Relaxed point defects in FeSi2 (P4/mmm)

Each is one defect in a periodic cell, named by the atoms that it adds and removes. Nearby atoms may have rearranged, and its site needn't be the most stable one. Unless it was free, the lattice is the bulk crystal's, which may come from another functional.

Rh in place of one Fe atom (Fe17RhSi36, net moment 4.1 μB), relaxed in r2SCAN:
54
Lattice="0 8.0512 -5.1016 8.0512 0 -5.1016 0 -8.0512 -5.1016" pbc="T T T"
Si 6.712 -4.016 -11.581
Si 4.035 -1.339 -11.581
Si 6.713 -1.338 -11.587
Si 4.035 1.339 -11.581
Si 6.713 1.338 -11.587
Si 6.712 4.016 -11.581
Fe 5.387 -2.664 -10.203
Fe 2.698 0 -10.203
Fe 5.396 0 -10.203
Fe 5.387 2.664 -10.203
Si 6.639 -6.639 -8.804
Si 4.026 -4.026 -8.818
Si 6.712 -4.016 -8.825
Si 1.413 -1.413 -8.804
Si 4.035 -1.339 -8.825
Si 6.713 -1.338 -8.82
Si 4.035 1.339 -8.825
Si 6.713 1.338 -8.82
Si 1.413 1.413 -8.804
Si 4.026 4.026 -8.818
Si 6.712 4.016 -8.825
Si 6.639 6.639 -8.804
Si 1.413 -6.639 -6.501
Si 1.339 -4.016 -6.479
Si 4.026 -4.026 -6.487
Si 6.639 -1.413 -6.501
Si 1.338 -1.338 -6.485
Si 4.016 -1.339 -6.479
Si 1.338 1.338 -6.485
Si 4.016 1.339 -6.479
Si 6.639 1.413 -6.501
Si 1.339 4.016 -6.479
Si 4.026 4.026 -6.487
Si 1.413 6.639 -6.501
Fe 0 -5.353 -5.102
Fe 2.727 -5.324 -5.102
Fe 0 -2.655 -5.102
Fe 2.664 -2.664 -5.102
Fe 5.324 -2.727 -5.102
Fe 0 0 -5.102
Fe 2.655 0 -5.102
Fe 5.353 0 -5.102
Fe 0 2.655 -5.102
Fe 2.664 2.664 -5.102
Fe 5.324 2.727 -5.102
Fe 2.727 5.324 -5.102
Fe 0 5.353 -5.102
Si 1.339 -4.016 -3.724
Si 1.338 -1.338 -3.718
Si 4.016 -1.339 -3.724
Si 1.338 1.338 -3.718
Si 4.016 1.339 -3.724
Si 1.339 4.016 -3.724
Rh 0 0 0

Rh in place of one Si atom (Fe18RhSi35), relaxed in r2SCAN:
54
Lattice="0 8.0512 -5.1016 8.0512 0 -5.1016 0 -8.0512 -5.1016" pbc="T T T"
Si 6.697 -4.013 -11.595
Si 4.038 -1.354 -11.595
Si 6.723 -1.328 -11.579
Si 4.052 1.342 -11.595
Si 6.699 1.342 -11.576
Si 6.723 4.012 -11.579
Fe 8.014 -5.33 -10.332
Fe 2.721 -0.037 -10.332
Fe 5.367 -5.366 -10.178
Fe 2.685 -2.684 -10.178
Fe 5.367 -2.684 -10.205
Fe 8.05 -2.683 -10.178
Fe 5.368 -0.001 -10.178
Fe 8.044 -0.007 -10.181
Fe 5.368 2.685 -10.178
Fe 8.044 2.691 -10.181
Fe 8.05 5.367 -10.178
Si 6.834 -6.709 -8.816
Si 4.033 -4.018 -8.817
Si 6.714 -4.03 -8.828
Si 4.021 -1.337 -8.828
Si 6.702 -1.349 -8.817
Si 1.342 -1.217 -8.816
Si 3.901 1.342 -8.816
Si 6.683 1.342 -8.818
Si 4.021 4.021 -8.828
Si 6.702 4.033 -8.817
Si 6.714 6.714 -8.828
Rh 1.342 1.342 -8.656
Si 1.342 -6.709 -6.485
Si 1.342 -3.999 -6.493
Si 4.038 -4.013 -6.493
Si 1.342 -1.352 -6.474
Si 6.697 -1.354 -6.493
Si 4.012 -1.328 -6.477
Si 4.036 1.342 -6.474
Si 6.683 1.342 -6.493
Si 1.342 4.036 -6.474
Si 4.012 4.012 -6.477
Si 1.342 6.683 -6.493
Si 1.342 1.342 -6.439
Fe 2.721 -5.33 -5.23
Fe 8.014 -0.037 -5.23
Fe 2.685 -2.683 -5.076
Fe 5.367 -2.684 -5.103
Fe 2.691 -0.007 -5.079
Fe 5.367 -0.001 -5.076
Fe 2.691 2.691 -5.079
Si 1.342 -4.151 -3.714
Si 1.342 -1.368 -3.717
Si 4.033 -1.349 -3.716
Si 1.342 1.342 -3.709
Si 4.052 1.342 -3.717
Si 1.342 4.052 -3.717
